Relaxed point defects in Sc2MoO6 (P42/mnm)

Each is one defect in a periodic cell, named by the atoms that it adds and removes. Nearby atoms may have rearranged, and its site needn't be the most stable one. Unless it was free, the lattice is the bulk crystal's, which may come from another functional.

One Sc vacancy (Mo8O48Sc15, charge -3), loosely relaxed in r2SCAN:
71
Lattice="-9.5051 0 0 0 -9.5051 0 -4.7525 -4.7525 9.3078" pbc="T T T"
O -8.118 -8.125 0.003
O -3.41 -8.139 0.005
O -1.366 -6.095 0.006
O -8.137 -3.409 0.008
O -6.094 -1.368 0.007
O -1.38 -1.386 0.003
Mo -9.507 -9.508 0.165
O -0.955 -8.547 1.304
O -8.545 -0.956 1.311
O -5.657 -8.61 1.43
O -8.604 -5.663 1.426
O -3.854 -5.651 1.395
O -5.647 -3.858 1.394
O -0.896 -3.848 1.43
O -3.842 -0.901 1.426
Sc -7.124 -7.127 1.53
Sc -2.384 -2.385 1.531
Sc -2.404 -7.11 1.571
Sc -7.101 -2.409 1.568
Sc -4.745 -9.505 3.105
Sc -9.502 -4.755 3.107
Sc -4.755 -4.748 3.131
O -10.996 -10.998 3.226
O -6.2 -10.996 3.22
O -8.014 -8.011 3.228
O -3.302 -8.014 3.22
O -10.996 -6.202 3.218
O -6.224 -6.227 3.218
O -8.012 -3.303 3.22
O -3.278 -3.281 3.216
Mo -11.806 -11.81 4.585
Mo -7.194 -7.202 4.584
O -3.756 -5.748 4.64
O -5.745 -3.759 4.645
Mo -7.134 -11.869 4.657
O -3.722 -10.475 4.651
O -5.779 -8.539 4.652
Mo -11.868 -7.133 4.66
O -8.536 -5.781 4.65
O -10.47 -3.727 4.652
O -8.398 -10.61 4.79
O -10.609 -8.4 4.795
O -10.969 -10.977 6.089
O -6.15 -11.028 6.103
Sc -9.505 -9.503 6.122
O -8.033 -8.041 6.088
O -3.353 -7.98 6.103
O -11.029 -6.15 6.104
O -6.232 -6.238 6.051
O -7.98 -3.353 6.103
O -3.266 -3.273 6.051
Sc -4.747 -9.506 6.199
Sc -9.498 -4.753 6.196
Sc -4.752 -4.753 6.236
Sc -7.058 -11.956 7.748
Sc -11.942 -11.944 7.723
Sc -11.951 -7.067 7.75
Sc -7.067 -7.072 7.72
O -10.402 -13.352 7.891
O -5.648 -13.36 7.867
O -13.35 -10.403 7.89
O -8.595 -10.414 7.857
O -10.412 -8.598 7.858
O -5.655 -8.606 7.891
O -8.604 -5.658 7.89
O -13.359 -5.65 7.873
Mo -9.501 -9.512 9.246
O -10.87 -10.875 9.282
Mo -4.754 -9.509 9.304
O -8.135 -8.14 9.279
Mo -9.506 -4.755 9.3

One Sc vacancy (Mo8O48Sc15, charge -4, atomic moments summing to 1 μB), loosely relaxed in r2SCAN:
71
Lattice="-9.5051 0 0 0 -9.5051 0 -4.7525 -4.7525 9.3078" pbc="T T T"
O -8.116 -8.121 0.004
O -3.414 -8.143 0.007
O -1.361 -6.09 0.007
O -8.141 -3.415 0.007
O -6.088 -1.363 0.007
O -1.383 -1.388 0.003
Mo -9.503 -9.51 0.16
O -0.953 -8.55 1.297
O -8.548 -0.955 1.304
O -5.66 -8.607 1.429
O -8.602 -5.666 1.425
O -3.857 -5.648 1.393
O -5.645 -3.86 1.392
O -0.898 -3.844 1.428
O -3.838 -0.902 1.425
Sc -7.121 -7.124 1.531
Sc -2.386 -2.387 1.531
Sc -2.402 -7.107 1.587
Sc -7.102 -2.406 1.585
Sc -4.749 -9.507 3.107
Sc -9.502 -4.754 3.108
Sc -4.755 -4.749 3.137
O -10.997 -10.997 3.223
O -6.185 -10.988 3.179
O -8.013 -8.011 3.225
O -3.315 -8.025 3.181
O -10.985 -6.189 3.181
O -6.225 -6.226 3.215
O -8.022 -3.319 3.18
O -3.279 -3.28 3.214
Mo -11.805 -11.81 4.583
Mo -7.197 -7.203 4.584
O -3.758 -5.747 4.639
O -5.744 -3.761 4.647
Mo -7.14 -11.867 4.656
O -3.714 -10.481 4.652
O -5.786 -8.532 4.654
Mo -11.868 -7.138 4.657
O -8.528 -5.789 4.652
O -10.478 -3.718 4.654
O -8.404 -10.606 4.791
O -10.606 -8.404 4.797
O -10.97 -10.977 6.092
O -6.14 -11.016 6.144
Sc -9.504 -9.505 6.117
O -8.034 -8.04 6.092
O -3.362 -7.993 6.143
O -6.232 -6.238 6.055
O -11.016 -6.142 6.143
O -7.993 -3.362 6.145
O -3.266 -3.273 6.054
Sc -4.749 -9.508 6.198
Sc -9.499 -4.754 6.196
Sc -4.751 -4.754 6.228
Sc -7.057 -11.954 7.733
Sc -11.941 -11.944 7.72
Sc -11.948 -7.064 7.734
Sc -7.068 -7.072 7.719
O -5.641 -13.367 7.87
O -10.405 -13.35 7.893
O -13.347 -10.406 7.892
O -8.597 -10.412 7.862
O -10.411 -8.598 7.863
O -5.658 -8.603 7.893
O -8.601 -5.661 7.892
O -13.363 -5.644 7.872
Mo -9.502 -9.511 9.246
O -10.872 -10.878 9.282
Mo -4.752 -9.507 9.303
O -8.133 -8.138 9.28
Mo -9.505 -4.754 9.302

One Mo vacancy (Mo7O48Sc16, charge -6), loosely relaxed in r2SCAN:
71
Lattice="-9.5051 0 0 0 -9.5051 0 -4.7525 -4.7525 9.3078" pbc="T T T"
Mo -4.752 -9.503 -0.001
O -3.431 -8.146 -0.001
O -6.099 -6.099 -0.001
O -1.354 -6.077 0
Mo 0.001 -4.752 0
O -8.15 -3.426 0
O -3.402 -3.401 -0.001
O -1.508 -1.512 0.001
O -5.635 -8.603 1.445
O -8.601 -5.634 1.443
O -3.855 -5.647 1.437
O -5.647 -3.855 1.436
O -0.903 -3.871 1.444
O -3.869 -0.902 1.442
Sc -7.196 -7.195 1.485
Sc -7.192 -2.31 1.549
Sc -2.306 -2.305 1.488
Sc -2.312 -7.191 1.552
O -1.022 -8.498 1.662
O -8.488 -1.011 1.673
Sc -9.508 -9.497 2.915
Sc -4.752 -9.504 3.1
Sc -9.505 -4.752 3.101
Sc -4.756 -4.747 3.125
O -10.989 -10.989 3.266
O -6.185 -10.988 3.253
O -8.021 -8.014 3.263
O -3.322 -8.017 3.252
O -10.988 -6.186 3.251
O -6.219 -6.218 3.254
O -8.021 -3.318 3.252
O -3.287 -3.283 3.255
O -3.726 -5.775 4.637
O -5.779 -3.726 4.642
Mo -7.13 -11.879 4.653
Mo -2.375 -11.88 4.653
O -8.478 -10.527 4.664
O -3.754 -10.501 4.652
O -10.529 -8.478 4.669
O -5.75 -8.507 4.654
Mo -7.128 -7.128 4.653
Mo -2.378 -7.127 4.654
O -8.507 -5.748 4.651
O -10.504 -3.756 4.656
O -6.236 -6.238 6.04
O -3.267 -3.266 6.043
O -10.969 -10.972 6.051
O -6.235 -10.938 6.056
O -3.267 -8.071 6.054
O -8.036 -8.037 6.052
O -10.937 -6.237 6.055
O -8.073 -3.266 6.054
Sc -9.504 -9.502 6.181
Sc -4.753 -9.506 6.206
Sc -9.503 -4.752 6.206
Sc -4.753 -4.751 6.392
O -5.774 -13.249 7.637
O -13.248 -5.769 7.639
Sc -11.948 -11.947 7.819
Sc -7.063 -11.944 7.757
Sc -11.944 -7.064 7.756
Sc -7.057 -7.057 7.82
O -10.388 -13.354 7.863
O -13.353 -10.384 7.863
O -8.608 -10.398 7.869
O -10.401 -8.606 7.87
O -5.655 -8.621 7.864
O -8.622 -5.653 7.864
O -12.746 -12.744 9.306
Mo -9.502 -9.503 9.307
O -10.83 -6.106 9.307

One Mo vacancy (Mo7O48Sc16, charge -5, atomic moments summing to 0.8 μB), relaxed in r2SCAN:
71
Lattice="-9.5051 0 0 0 -9.5051 0 -4.7525 -4.7525 9.3078" pbc="T T T"
Mo -4.752 -9.503 -0.001
O -6.094 -6.094 0
Mo -4.751 -4.751 0
Mo 0.001 -4.751 0
O -8.143 -3.415 0.002
O -3.409 -3.408 -0.001
O -1.51 -1.512 0
O -6.087 -1.361 0.001
O -5.632 -8.602 1.44
O -8.602 -5.633 1.438
O -3.853 -5.65 1.437
O -5.65 -3.854 1.44
O -0.903 -3.873 1.439
O -3.87 -0.902 1.437
Sc -7.194 -7.193 1.488
Sc -2.33 -7.173 1.548
Sc -7.16 -2.342 1.541
Sc -2.31 -2.309 1.49
O -1.005 -8.508 1.628
O -8.5 -0.998 1.666
Sc -9.526 -9.482 2.94
Sc -4.752 -9.504 3.102
Sc -9.505 -4.752 3.102
Sc -4.756 -4.748 3.122
O -6.198 -10.987 3.24
O -3.309 -8.022 3.245
O -10.984 -6.197 3.245
O -8.022 -3.305 3.24
O -10.99 -10.982 3.263
O -8.028 -8.014 3.262
O -6.218 -6.218 3.258
O -3.287 -3.285 3.259
O -3.726 -5.776 4.635
O -5.779 -3.726 4.65
Mo -7.13 -11.879 4.653
Mo -2.375 -11.88 4.653
O -8.478 -10.528 4.658
O -3.757 -10.502 4.653
O -10.53 -8.478 4.671
O -5.752 -8.51 4.653
Mo -7.128 -7.128 4.654
Mo -2.377 -7.128 4.653
O -8.505 -5.744 4.653
O -10.5 -3.753 4.655
O -10.969 -10.97 6.048
O -8.038 -8.037 6.049
O -6.229 -6.238 6.044
O -3.266 -3.273 6.045
O -6.235 -10.95 6.068
O -3.272 -8.059 6.061
O -10.949 -6.233 6.062
O -8.06 -3.267 6.067
Sc -9.503 -9.504 6.186
Sc -4.753 -9.505 6.205
Sc -9.504 -4.751 6.205
Sc -4.733 -4.769 6.365
O -5.762 -13.258 7.638
O -13.258 -5.755 7.67
Sc -11.945 -11.945 7.817
Sc -7.096 -11.91 7.765
Sc -11.925 -7.082 7.759
Sc -7.061 -7.061 7.817
O -10.386 -13.353 7.869
O -13.353 -10.382 7.868
O -8.606 -10.4 7.867
O -10.405 -8.604 7.87
O -5.655 -8.622 7.869
O -8.624 -5.653 7.868
O -8.172 -12.893 9.304
O -12.746 -12.743 9.305
O -6.113 -10.84 9.304

One interstitial O atom (Mo8O49Sc16, charge -2), loosely relaxed in r2SCAN:
73
Lattice="-9.5051 0 0 0 -9.5051 0 -4.7525 -4.7525 9.3078" pbc="T T T"
O -1.333 -6.113 0.034
Mo -4.917 -4.798 0.028
Mo -9.354 -4.694 0.029
O -3.429 -3.375 0.035
O -5.374 -8.292 1.233
O -8.899 -1.201 1.229
O -0.832 -8.618 1.433
O -8.579 -5.658 1.402
O -3.879 -5.689 1.393
O -5.683 -3.828 1.403
O -0.887 -3.803 1.393
O -3.929 -0.872 1.431
Sc -2.31 -7.077 1.523
Sc -2.458 -2.412 1.523
Sc -7.235 -7.461 1.603
Sc -7.032 -2.024 1.599
O -7.136 -9.504 2.315
Sc -9.165 -9.592 3.025
Sc -5.097 -9.403 3.023
Sc -4.712 -4.809 3.106
Sc -9.557 -4.677 3.108
O -10.972 -10.944 3.224
O -3.293 -8.051 3.221
O -6.258 -6.29 3.193
O -10.952 -6.236 3.231
O -8.01 -3.195 3.188
O -3.321 -3.249 3.233
O -8.34 -7.729 3.394
O -5.928 -1.757 3.403
Mo -2.427 -11.708 4.605
O -3.739 -10.43 4.63
O -10.53 -8.562 4.633
Mo -11.84 -7.282 4.603
O -3.758 -5.796 4.596
O -10.508 -3.693 4.597
O -8.417 -10.538 4.671
O -5.851 -8.456 4.667
Mo -7.2 -6.95 4.674
O -8.447 -5.535 4.702
O -5.825 -3.955 4.705
Mo -7.071 -2.536 4.674
O -8.118 -7.994 6.049
O -10.976 -6.212 6.037
O -3.288 -3.281 6.036
O -11.006 -10.979 6.08
O -6.145 -11.005 6.052
O -3.264 -8.016 6.076
O -6.268 -6.242 6.134
O -8.002 -3.248 6.136
Sc -9.432 -9.582 6.201
Sc -4.843 -9.406 6.202
Sc -4.644 -4.849 6.179
Sc -9.625 -4.636 6.18
Sc -11.987 -11.955 7.746
Sc -11.797 -7.042 7.742
O -5.631 -13.373 7.804
Sc -7.02 -11.757 7.76
Sc -7.253 -7.238 7.761
O -8.637 -5.615 7.804
O -10.381 -13.26 7.883
O -13.377 -10.381 7.856
O -8.595 -10.4 7.897
O -10.403 -8.611 7.858
O -5.671 -8.582 7.897
O -13.393 -5.728 7.881
O -7.928 -12.94 9.228
O -6.345 -6.052 9.226
Mo -9.347 -14.174 9.263
O -12.923 -12.971 9.268
O -10.952 -10.853 9.299
O -12.824 -8.141 9.3
O -10.85 -6.023 9.26
Mo -4.926 -4.82 9.263

One interstitial O atom (Mo8O49Sc16, charge -1, atomic moments summing to 0.9 μB), loosely relaxed in r2SCAN:
73
Lattice="-9.5051 0 0 0 -9.5051 0 -4.7525 -4.7525 9.3078" pbc="T T T"
O -8.152 -8.178 0.029
O -1.339 -6.104 0.047
Mo -4.859 -4.77 0.004
O -3.425 -3.363 0.018
O -8.847 -1.163 1.223
O -5.495 -8.349 1.27
O -0.857 -8.633 1.448
O -3.873 -5.686 1.387
O -8.591 -5.591 1.411
O -5.664 -3.85 1.408
O -0.907 -3.783 1.381
O -3.917 -0.853 1.419
Sc -7.201 -7.174 1.538
Sc -2.328 -7.09 1.537
Sc -2.443 -2.365 1.517
Sc -7.025 -2.182 1.577
O -7.03 -9.834 2.509
Sc -9.169 -9.632 3.034
Sc -5.009 -9.44 3.039
Sc -4.678 -4.788 3.103
Sc -9.589 -4.679 3.098
O -10.953 -10.945 3.225
O -3.297 -8.046 3.215
O -10.973 -6.228 3.227
O -6.241 -6.226 3.206
O -8.037 -3.198 3.219
O -3.295 -3.236 3.219
O -8.216 -7.812 3.266
O -5.911 -1.774 3.383
Mo -2.407 -11.72 4.612
O -3.731 -10.431 4.62
O -10.511 -8.545 4.607
Mo -11.85 -7.281 4.606
O -3.749 -5.791 4.611
O -10.511 -3.688 4.628
O -8.451 -10.57 4.718
O -5.832 -8.448 4.658
Mo -7.177 -6.982 4.65
O -8.485 -5.608 4.66
O -5.82 -3.899 4.69
Mo -7.142 -2.567 4.731
O -8.108 -7.99 6.024
O -10.981 -6.235 6.04
O -3.296 -3.266 6.029
O -11.016 -10.959 6.086
O -6.186 -11.009 6.052
O -3.267 -8.034 6.066
O -6.274 -6.213 6.094
Sc -9.463 -9.546 6.204
Sc -4.835 -9.442 6.185
Sc -4.646 -4.83 6.185
Sc -9.639 -4.704 6.18
O -7.999 -3.309 6.161
Sc -11.995 -11.95 7.738
Sc -7.249 -7.183 7.741
Sc -11.826 -7.04 7.739
O -5.616 -13.343 7.823
Sc -7.02 -11.762 7.795
O -8.651 -5.616 7.823
O -10.409 -13.276 7.866
O -13.404 -10.387 7.859
O -8.592 -10.394 7.887
O -10.395 -8.588 7.861
O -5.685 -8.571 7.879
O -13.369 -5.684 7.874
O -8.001 -12.913 9.242
O -6.307 -6.041 9.212
Mo -9.413 -14.171 9.267
O -10.944 -10.826 9.267
Mo -14.162 -9.415 9.303
O -12.841 -8.137 9.28
O -10.859 -6.042 9.271
Mo -4.901 -4.782 9.286

One interstitial Sc atom (Mo8O48Sc17, charge +2, atomic moments summing to 0.9 μB), loosely relaxed in r2SCAN:
73
Lattice="-9.5051 0 0 0 -9.5051 0 -4.7525 -4.7525 9.3078" pbc="T T T"
O -1.378 -6.088 0.058
O -3.387 -3.394 0.061
O -7.988 -8.174 0.225
O -6.279 -1.307 0.229
O -0.94 -8.558 1.383
O -3.911 -5.674 1.406
O -8.508 -5.483 1.419
O -5.763 -4.002 1.42
O -0.853 -3.807 1.41
O -3.818 -0.92 1.383
O -5.447 -8.416 1.502
Sc -6.914 -6.691 1.527
Sc -7.353 -2.788 1.522
O -8.813 -1.065 1.501
Sc -7.134 -9.489 1.564
Sc -2.431 -7.091 1.596
Sc -2.331 -2.382 1.597
O -7.893 -8.105 3.049
O -6.376 -10.88 3.056
Sc -4.56 -9.587 3.149
Sc -9.709 -9.394 3.15
Sc -9.55 -4.825 3.098
Sc -4.719 -4.661 3.097
O -11.034 -6.205 3.222
O -3.238 -3.268 3.223
O -11.052 -10.925 3.275
O -3.211 -8.061 3.274
O -6.183 -6.134 3.332
O -8.083 -3.339 3.334
Mo -7.183 -11.801 4.63
O -8.549 -10.482 4.604
O -5.717 -8.509 4.606
Mo -7.088 -7.19 4.628
O -8.52 -5.868 4.613
O -5.751 -3.609 4.614
O -3.748 -10.541 4.724
O -10.517 -8.44 4.728
Mo -2.451 -7.059 4.728
O -3.774 -5.736 4.665
O -10.493 -3.745 4.669
Mo -11.823 -2.424 4.728
O -6.26 -10.889 6.023
O -7.999 -8.108 6.03
O -10.98 -11.022 6.117
O -3.287 -7.963 6.121
O -6.247 -6.255 6.07
O -10.975 -6.163 6.062
O -3.293 -3.318 6.059
O -8.021 -3.221 6.068
Sc -9.563 -9.478 6.199
Sc -4.708 -9.506 6.196
Sc -9.427 -4.777 6.18
Sc -4.853 -4.711 6.183
Sc -7.08 -11.773 7.699
Sc -7.197 -7.214 7.693
Sc -11.949 -12.022 7.824
Sc -11.825 -6.963 7.823
O -10.399 -13.437 7.889
O -5.671 -13.267 7.871
O -13.422 -10.494 7.904
O -8.57 -10.355 7.865
O -5.705 -8.634 7.865
O -10.351 -8.484 7.902
O -8.597 -5.714 7.874
O -13.37 -5.541 7.89
O -10.845 -10.846 9.107
O -12.934 -8.134 9.107
O -8.07 -12.861 9.215
Mo -9.455 -9.468 9.248
Mo -4.816 -9.512 9.248
O -6.193 -6.126 9.21
Mo -9.33 -14.184 9.27
Mo -4.943 -4.799 9.267

One interstitial Mo atom (Mo9O48Sc16, charge +6), loosely relaxed in r2SCAN:
73
Lattice="-9.5051 0 0 0 -9.5051 0 -4.7525 -4.7525 9.3078" pbc="T T T"
O -1.35 -6.105 0.121
O -3.389 -3.401 0.109
O -6.339 -1.201 0.246
O -7.928 -8.313 0.25
O -0.894 -8.617 1.377
O -5.566 -8.483 1.445
O -3.905 -5.7 1.406
O -8.464 -5.418 1.442
O -5.745 -4.003 1.439
O -0.844 -3.798 1.408
O -3.854 -0.888 1.372
Sc -6.951 -6.67 1.525
Sc -7.371 -2.905 1.526
O -8.698 -1.043 1.451
Mo -7.125 -9.535 1.61
Sc -2.376 -7.072 1.64
Sc -2.38 -2.428 1.633
O -6.451 -10.717 2.887
O -7.809 -8.317 2.879
Sc -9.548 -4.833 3.11
Sc -4.718 -4.671 3.109
Sc -4.545 -9.592 3.196
Sc -9.705 -9.411 3.196
O -11.015 -10.962 3.262
O -3.237 -8.05 3.26
O -11.028 -6.206 3.261
O -6.188 -6.214 3.322
O -8.089 -3.294 3.347
O -3.229 -3.296 3.264
O -8.544 -10.515 4.641
O -5.705 -8.49 4.641
O -8.465 -5.889 4.598
O -5.798 -3.622 4.604
O -3.731 -10.567 4.704
O -10.527 -8.439 4.709
Mo -2.484 -7.083 4.72
O -3.799 -5.758 4.681
O -10.459 -3.749 4.695
Mo -11.769 -2.424 4.714
Mo -7.318 -11.912 4.798
Mo -6.935 -7.095 4.793
O -6.253 -10.922 6.001
O -7.998 -8.09 5.994
O -10.98 -11.016 6.133
O -3.28 -7.992 6.13
O -11.007 -6.182 6.076
Sc -9.479 -4.878 6.141
Sc -4.765 -4.625 6.137
O -3.25 -3.314 6.082
Sc -4.646 -9.582 6.221
Sc -9.605 -9.435 6.224
O -6.21 -6.238 6.178
O -8.045 -3.259 6.187
Sc -11.906 -12.011 7.798
Sc -7.03 -11.624 7.771
O -5.715 -8.707 7.847
Sc -7.232 -7.374 7.765
Sc -11.852 -6.994 7.789
O -10.362 -13.467 7.925
O -5.673 -13.236 7.87
O -8.552 -10.304 7.853
O -10.351 -8.466 7.949
O -8.593 -5.77 7.877
O -13.399 -5.536 7.922
O -13.412 -10.539 7.959
O -10.814 -10.873 9.124
O -12.968 -8.117 9.089
O -8.05 -12.876 9.237
O -6.202 -6.123 9.234
Mo -5.031 -4.78 9.179
Mo -9.222 -4.707 9.185
Mo -9.463 -9.508 9.277
Mo -4.809 -9.491 9.266

One interstitial Mo atom (Mo9O48Sc16, charge +5, atomic moments summing to 0.9 μB), loosely relaxed in r2SCAN:
73
Lattice="-9.5051 0 0 0 -9.5051 0 -4.7525 -4.7525 9.3078" pbc="T T T"
O -1.363 -6.086 0.105
O -3.379 -3.422 0.098
O -7.945 -8.317 0.233
O -6.324 -1.194 0.232
O -0.921 -8.596 1.367
O -5.499 -8.474 1.438
O -3.918 -5.696 1.413
O -8.484 -5.479 1.434
O -5.736 -3.959 1.43
O -0.83 -3.803 1.415
O -8.761 -1.053 1.442
O -3.825 -0.91 1.362
Sc -6.965 -6.74 1.541
Sc -7.353 -2.813 1.541
Mo -7.127 -9.529 1.609
Sc -2.374 -7.057 1.632
Sc -2.382 -2.444 1.625
O -7.837 -8.301 2.94
O -6.428 -10.728 2.956
Sc -9.531 -4.84 3.108
Sc -4.735 -4.666 3.105
Sc -4.549 -9.616 3.166
Sc -9.703 -9.392 3.168
O -11.015 -10.968 3.263
O -3.239 -8.044 3.26
O -11.028 -6.2 3.261
O -6.196 -6.199 3.319
O -8.076 -3.312 3.342
O -3.23 -3.303 3.266
O -8.556 -10.519 4.637
O -5.694 -8.484 4.637
O -8.474 -5.895 4.601
O -5.784 -3.615 4.606
O -3.721 -10.56 4.704
O -10.536 -8.447 4.707
Mo -2.489 -7.082 4.714
O -3.802 -5.754 4.682
O -10.455 -3.752 4.695
Mo -11.764 -2.425 4.71
Mo -7.3 -11.884 4.772
Mo -6.949 -7.118 4.772
O -6.247 -10.908 6.008
O -8.001 -8.102 6
O -10.98 -11.022 6.139
O -3.278 -7.983 6.137
O -11.001 -6.182 6.074
O -3.256 -3.316 6.079
Sc -4.644 -9.572 6.216
Sc -9.606 -9.443 6.22
O -6.223 -6.244 6.158
Sc -9.467 -4.874 6.157
Sc -4.777 -4.627 6.153
O -8.031 -3.253 6.16
Sc -11.916 -12.015 7.797
Sc -7.023 -11.635 7.76
Sc -7.245 -7.367 7.761
Sc -11.84 -6.989 7.796
O -10.356 -13.452 7.905
O -5.669 -13.247 7.892
O -13.412 -10.535 7.948
O -8.568 -10.323 7.857
O -5.698 -8.686 7.852
O -10.351 -8.47 7.939
O -8.597 -5.759 7.898
O -13.404 -5.548 7.906
O -10.835 -10.867 9.142
O -12.943 -8.128 9.112
Mo -9.238 -14.177 9.212
O -8.05 -12.858 9.234
O -6.205 -6.144 9.231
Mo -5.02 -4.817 9.205
Mo -9.483 -9.519 9.281
Mo -4.791 -9.482 9.27

O in place of one Sc atom (Mo8O49Sc15, charge -1), loosely relaxed in r2SCAN:
72
Lattice="-9.5051 0 0 0 -9.5051 0 -4.7525 -4.7525 9.3078" pbc="T T T"
O -3.428 -8.129 0.007
O -6.154 -6.162 0.013
O -3.392 -3.439 0.009
Mo -9.559 -0.111 0.111
O -1.008 -8.576 1.163
O -8.561 -0.935 1.315
O -5.686 -8.638 1.439
O -8.604 -5.679 1.415
O -3.899 -5.684 1.419
O -5.683 -3.858 1.377
O -0.873 -3.849 1.431
O -3.843 -0.905 1.418
Sc -7.262 -7.262 1.503
Sc -2.364 -7.1 1.542
Sc -2.434 -2.454 1.549
Sc -7.101 -2.352 1.546
Sc -4.736 -9.495 3.101
Sc -9.465 -4.741 3.094
Sc -4.855 -4.668 3.068
O -11.011 -11.014 3.197
O -6.186 -10.994 3.237
O -3.199 -8.049 3.244
O -6.304 -6.346 3.205
O -11.003 -6.17 3.227
O -7.996 -3.292 3.207
O -3.297 -3.328 3.227
O -8.225 -8.01 3.322
O -9.569 -8.631 3.445
Mo -7.149 -11.856 4.641
Mo -11.778 -11.799 4.574
O -3.721 -10.504 4.624
Mo -2.493 -6.962 4.631
O -3.836 -5.768 4.615
O -5.78 -3.82 4.641
O -10.463 -3.718 4.642
O -5.744 -8.486 4.655
O -10.251 -8.284 4.655
O -8.473 -5.753 4.69
O -8.409 -10.636 4.825
Mo -7.058 -7.046 4.767
O -3.147 -8.096 5.992
O -11.019 -6.175 6.04
O -3.247 -3.292 6.047
O -10.98 -10.957 6.068
O -6.121 -11.048 6.084
O -7.981 -8.081 6.076
O -6.217 -6.224 6.124
O -7.969 -3.352 6.109
Sc -4.723 -9.554 6.186
Sc -9.489 -9.522 6.18
Sc -9.487 -4.708 6.213
Sc -4.746 -4.616 6.261
Sc -11.954 -11.972 7.716
Sc -7.051 -11.94 7.738
O -5.667 -13.37 7.844
Sc -7.184 -7.213 7.822
Sc -11.911 -7.085 7.759
O -13.385 -5.7 7.81
O -10.397 -13.351 7.885
O -13.337 -10.408 7.889
O -8.612 -10.442 7.876
O -10.404 -8.625 7.866
O -5.619 -8.6 7.853
O -8.612 -5.675 7.888
O -12.893 -12.921 9.257
O -6.13 -10.825 9.302
Mo -9.566 -9.618 9.269
Mo -14.244 -9.494 9.294
O -12.881 -8.154 9.305
O -6.148 -6.204 9.289
O -10.858 -6.126 9.285
Mo -9.486 -4.75 9.304

O in place of one Sc atom (Mo8O49Sc15, charge -3), loosely relaxed in r2SCAN:
72
Lattice="-9.5051 0 0 0 -9.5051 0 -4.7525 -4.7525 9.3078" pbc="T T T"
Mo -4.729 -9.456 0.039
O -3.385 -8.138 0.049
O -6.157 -6.187 0.045
Mo -9.456 -4.723 0.004
O -8.108 -3.371 0.013
O -1.395 -1.425 0.025
O -1.001 -8.744 1.265
O -8.476 -0.955 1.262
O -5.737 -8.615 1.417
O -3.821 -5.706 1.393
O -5.628 -3.898 1.401
O -0.908 -3.839 1.423
O -8.557 -5.578 1.454
Sc -2.507 -2.488 1.542
O -3.859 -0.884 1.454
Sc -7.526 -7.387 1.613
Sc -2.21 -7.095 1.609
Sc -7.007 -2.403 1.575
O -9.771 -7.719 1.968
Sc -4.771 -9.423 3.138
Sc -4.762 -4.798 3.115
Sc -9.518 -4.662 3.123
O -11.021 -11.036 3.2
O -3.237 -8.005 3.208
O -6.312 -6.275 3.167
O -8.005 -3.26 3.214
O -3.296 -3.331 3.249
O -6.177 -10.974 3.257
O -11.1 -6.013 3.342
O -7.868 -8.254 3.453
Mo -11.807 -11.778 4.592
O -3.719 -10.472 4.64
Mo -7.143 -7.106 4.611
O -8.537 -5.786 4.628
O -5.769 -3.807 4.593
Mo -7.144 -11.839 4.669
O -5.659 -8.481 4.72
Mo -11.873 -7.111 4.667
O -3.864 -5.817 4.668
O -10.446 -3.676 4.701
O -8.428 -10.633 4.809
O -10.588 -8.356 4.784
O -11.006 -10.962 6.096
O -6.121 -11.047 6.104
Sc -9.513 -9.474 6.126
O -8.056 -8.062 6.119
O -3.284 -8 6.139
O -6.256 -6.278 6.113
O -11.025 -6.122 6.128
Sc -4.801 -4.719 6.144
O -7.94 -3.367 6.108
O -3.286 -3.294 6.061
Sc -4.723 -9.472 6.212
Sc -9.495 -4.743 6.232
Sc -11.963 -11.977 7.714
Sc -7.205 -7.196 7.744
O -5.669 -13.455 7.838
Sc -7.017 -11.973 7.766
Sc -11.786 -7.163 7.754
O -13.36 -5.761 7.786
O -10.384 -13.32 7.904
O -8.609 -10.483 7.872
O -13.307 -10.383 7.915
O -10.403 -8.676 7.869
O -5.629 -8.583 7.911
O -8.605 -5.643 7.913
O -12.961 -12.962 9.209
O -6.064 -10.861 9.283
Mo -9.554 -9.708 9.286
O -8.149 -8.186 9.293
O -10.826 -6.135 9.301
Mo -14.193 -5.041 9.254

O in place of one Sc atom (Mo8O49Sc15, charge -5), loosely relaxed in r2SCAN:
72
Lattice="-9.5051 0 0 0 -9.5051 0 -4.7525 -4.7525 9.3078" pbc="T T T"
O -8.115 -8.11 0.009
O -1.391 -1.388 0.006
Mo -9.506 -9.505 0.197
O -0.964 -8.54 1.317
O -8.546 -0.957 1.327
O -5.649 -8.595 1.413
O -8.596 -5.649 1.409
O -3.855 -5.646 1.364
O -5.651 -3.851 1.361
O -0.909 -3.854 1.414
O -3.854 -0.906 1.409
Sc -7.084 -7.081 1.508
Sc -2.419 -7.084 1.536
Sc -7.088 -2.415 1.535
Sc -2.42 -2.418 1.513
Sc -4.761 -4.742 3.043
Sc -4.753 -9.505 3.082
Sc -9.505 -4.75 3.082
O -11.057 -11.049 3.174
O -6.163 -11.021 3.182
O -3.345 -7.985 3.178
O -7.952 -7.942 3.177
O -11.014 -6.168 3.183
O -6.204 -6.195 3.187
O -7.981 -3.348 3.179
O -3.311 -3.3 3.187
O -9.492 -9.488 4.038
Mo -11.817 -11.808 4.569
O -3.71 -10.447 4.625
O -5.796 -8.552 4.615
Mo -7.191 -7.183 4.578
Mo -2.48 -7.028 4.613
O -8.555 -5.791 4.623
O -3.821 -5.68 4.636
O -10.453 -3.706 4.618
Mo -7.026 -2.481 4.616
O -5.679 -3.825 4.655
O -8.224 -10.829 5.064
O -10.836 -8.224 5.075
Sc -9.505 -9.501 5.915
O -3.276 -3.283 6.047
O -5.994 -11.124 6.126
O -10.995 -10.998 6.064
O -8.014 -8.016 6.064
O -3.537 -7.859 6.139
O -6.215 -6.222 6.059
O -11.133 -5.984 6.125
O -7.872 -3.524 6.137
Sc -4.759 -9.491 6.17
Sc -9.508 -4.745 6.17
Sc -4.745 -4.759 6.259
Sc -7.038 -11.969 7.681
Sc -11.956 -11.949 7.699
Sc -7.065 -7.057 7.695
Sc -11.964 -7.042 7.677
O -5.63 -13.366 7.904
O -10.386 -13.319 7.88
O -13.326 -10.377 7.872
O -8.574 -10.431 7.861
O -10.432 -8.573 7.864
O -5.693 -8.625 7.884
O -8.632 -5.684 7.876
O -13.362 -5.631 7.913
Mo -9.503 -9.505 9.14
O -10.869 -10.87 9.237
O -8.136 -8.136 9.241
O -8.147 -12.908 9.294
O -6.099 -10.862 9.296
Mo -4.752 -9.502 9.276
O -12.91 -8.144 9.294
O -10.864 -6.098 9.297
Mo -9.506 -4.751 9.277
